Relaxed structures: Fm-3m BaF2(110) on Pa-3 MgSe2(100)

3 cells of BaF2(110) on 2 of MgSe2(100), with [001] along [010]; the film is strained by +4.6% and −1.3% in the plane and −1.5% along its normal. The learned potential PET-MAD placed the film on the substrate, for up to three pairs of terminations. DFT then relaxed up to 6 Å on each side of the interface, with the rest of the substrate held and the rest of the film rigid, and the same atoms of each slab alone.

The interface (27 Ba, 54 F, 24 Mg and 48 Se atoms), relaxed in r2SCAN+rVV10:
153
Lattice="6.4411 0 0 0 12.8822 0 0 0 50.4" pbc="T T F"
Se 5.731 0.814 6.796
Se 3.928 4.031 6.792
Se 5.731 7.255 6.796
Se 3.928 10.472 6.792
Mg 3.337 0.027 7.722
Mg 6.322 3.251 7.722
Mg 3.337 6.468 7.722
Mg 6.322 9.692 7.722
Se 2.534 2.607 8.113
Se 0.686 5.831 8.116
Se 2.534 9.049 8.113
Se 0.686 12.272 8.116
Se 5.732 2.509 10.147
Se 3.929 5.727 10.148
Se 5.732 8.95 10.147
Se 3.929 12.168 10.148
Mg 3.185 3.2 10.739
Mg 0.034 6.424 10.742
Mg 3.185 9.642 10.739
Mg 0.034 12.865 10.742
Se 2.534 0.686 11.467
Se 0.686 3.907 11.467
Se 2.534 7.127 11.467
Se 0.686 10.348 11.467
Se 5.755 0.686 13.315
Se 3.907 3.907 13.315
Se 5.755 7.127 13.315
Se 3.907 10.348 13.315
Mg 3.22 0 14.001
Mg 0 3.22 14.001
Mg 3.22 6.441 14.001
Mg 0 9.662 14.001
Se 2.534 2.534 14.687
Se 0.686 5.755 14.687
Se 2.534 8.976 14.687
Se 0.686 12.196 14.687
Se 5.755 2.534 16.536
Se 3.907 5.755 16.536
Se 5.755 8.976 16.536
Se 3.907 12.196 16.536
Mg 0 0 17.222
Mg 3.22 3.22 17.222
Mg 0 6.441 17.222
Mg 3.22 9.662 17.222
Se 2.534 0.686 17.908
Se 0.686 3.907 17.908
Se 2.534 7.127 17.908
Se 0.686 10.348 17.908
Se 5.772 7.176 19.696
Se 5.752 0.671 19.771
Se 3.896 3.897 19.787
Se 3.911 10.367 19.782
Mg 3.275 6.485 20.403
Mg 3.226 0.014 20.534
Mg 6.407 3.153 20.456
Mg 0.017 9.694 20.493
Se 0.744 5.695 20.893
Se 2.521 2.569 21.212
Se 2.561 8.985 21.165
Se 0.682 12.228 21.203
Se 3.88 5.808 22.939
Se 5.688 2.642 23.095
Se 5.741 8.978 23.068
Mg 0.131 6.452 23.207
Se 3.995 12.251 23.153
Mg 0.137 0.134 23.738
Mg 3.107 3.392 23.824
Mg 3.19 9.634 23.793
Se 0.753 10.438 24.241
Se 2.434 7.112 24.306
Se 0.575 4.125 24.412
Se 2.66 0.735 24.579
F 6.244 0.373 25.607
F 3.49 4.066 25.588
F 3.416 9.591 25.694
Ba 4.969 6.627 26.502
Ba 5.058 2.372 26.714
Ba 5.077 11.175 26.683
F 6.029 8.819 26.961
F 5.503 4.591 27.808
F 4.664 0.328 28.195
F 3.321 6.772 28.372
Ba 1.71 8.893 28.515
F 0.414 2.332 28.578
F 3.254 2.585 28.566
Ba 1.687 4.611 28.595
F 0.258 6.778 28.602
F 3.334 10.879 28.587
F 0.35 11.111 28.608
Ba 1.963 0.283 28.671
Ba 5.028 2.429 30.634
F 0.252 0.307 30.708
F 0.186 4.58 30.716
F 3.355 4.631 30.658
Ba 5.002 6.728 30.667
F 0.169 8.905 30.668
F 3.389 8.851 30.659
Ba 5.029 11.072 30.685
F 3.406 0.308 30.785
Ba 1.792 0.303 32.836
F 0.182 2.45 32.836
F 3.402 2.45 32.836
Ba 1.792 4.597 32.836
F 0.182 6.744 32.836
F 3.402 6.744 32.836
Ba 1.792 8.891 32.836
F 0.182 11.038 32.836
F 3.402 11.038 32.836
F 0.182 0.303 34.979
F 3.402 0.303 34.979
Ba 5.013 2.45 34.979
F 0.182 4.597 34.979
F 3.402 4.597 34.979
Ba 5.013 6.744 34.979
F 0.182 8.891 34.979
F 3.402 8.891 34.979
Ba 5.013 11.038 34.979
Ba 1.792 0.303 37.122
F 0.182 2.45 37.122
F 3.402 2.45 37.122
Ba 1.792 4.597 37.122
F 0.182 6.744 37.122
F 3.402 6.744 37.122
Ba 1.792 8.891 37.122
F 0.182 11.038 37.122
F 3.402 11.038 37.122
Ba 5.013 2.45 39.249
Ba 5.013 6.744 39.249
Ba 5.013 11.038 39.249
F 0.191 0.301 39.289
F 3.4 0.3 39.287
F 0.191 4.596 39.289
F 3.4 4.595 39.287
F 0.191 8.89 39.289
F 3.4 8.889 39.287
F 0.178 2.447 41.402
F 3.407 2.446 41.403
F 0.178 6.741 41.402
F 3.407 6.74 41.403
F 0.178 11.035 41.402
F 3.407 11.034 41.403
Ba 1.792 0.299 41.51
Ba 1.792 4.593 41.51
Ba 1.792 8.887 41.51
Ba 5.013 2.444 43.41
Ba 5.013 6.738 43.41
Ba 5.013 11.032 43.41
F 0.04 0.297 43.514
F 3.549 0.295 43.515
F 0.04 4.591 43.514
F 3.549 4.589 43.515
F 0.04 8.885 43.514
F 3.549 8.883 43.515

The strained slab of Fm-3m BaF2(110) alone (27 Ba and 54 F atoms), relaxed in r2SCAN+rVV10:
81
Lattice="6.4411 0 0 0 12.8822 0 0 0 30.24" pbc="T T F"
F 0.03 0.31 6.582
F 3.537 0.308 6.581
F 0.026 4.604 6.585
F 3.54 4.603 6.585
F 0.031 8.898 6.582
F 3.536 8.897 6.583
Ba 5.004 2.456 6.689
Ba 5.001 6.753 6.69
Ba 5.004 11.044 6.689
Ba 1.783 0.312 8.585
Ba 1.781 4.607 8.588
Ba 1.781 8.901 8.59
F 0.169 2.459 8.698
F 3.396 2.459 8.697
F 0.168 6.753 8.698
F 3.396 6.752 8.698
F 0.169 11.048 8.697
F 3.397 11.048 8.697
F 0.177 0.314 10.814
F 3.386 0.313 10.816
F 0.18 4.608 10.813
F 3.388 4.607 10.815
F 0.18 8.903 10.813
F 3.387 8.901 10.816
Ba 5.003 2.46 10.852
Ba 5.001 6.754 10.852
Ba 5.002 11.049 10.851
Ba 1.781 0.315 12.979
F 0.17 2.462 12.979
F 3.391 2.462 12.979
Ba 1.781 4.609 12.979
F 0.17 6.756 12.979
F 3.391 6.756 12.979
Ba 1.781 8.903 12.979
F 0.17 11.05 12.979
F 3.391 11.05 12.979
F 0.17 0.315 15.122
F 3.391 0.315 15.122
Ba 5.001 2.462 15.122
F 0.17 4.609 15.122
F 3.391 4.609 15.122
Ba 5.001 6.756 15.122
F 0.17 8.903 15.122
F 3.391 8.903 15.122
Ba 5.001 11.05 15.122
Ba 1.781 0.315 17.265
F 0.17 2.462 17.265
F 3.391 2.462 17.265
Ba 1.781 4.609 17.265
F 0.17 6.756 17.265
F 3.391 6.756 17.265
Ba 1.781 8.903 17.265
F 0.17 11.05 17.265
F 3.391 11.05 17.265
F 0.179 0.314 19.432
F 3.388 0.313 19.431
Ba 5.002 2.462 19.392
F 0.179 4.608 19.432
F 3.388 4.607 19.431
Ba 5.002 6.756 19.392
F 0.179 8.902 19.432
F 3.388 8.901 19.431
Ba 5.002 11.05 19.392
F 0.167 2.459 21.546
F 3.395 2.459 21.547
F 0.167 6.753 21.546
F 3.395 6.753 21.547
F 0.167 11.047 21.546
F 3.395 11.047 21.547
Ba 1.781 0.311 21.653
Ba 1.781 4.606 21.653
Ba 1.781 8.899 21.653
Ba 5.002 2.456 23.554
Ba 5.002 6.75 23.554
Ba 5.002 11.044 23.554
F 0.028 0.309 23.658
F 3.538 0.307 23.659
F 0.028 4.604 23.658
F 3.538 4.601 23.659
F 0.028 8.898 23.658
F 3.538 8.895 23.659
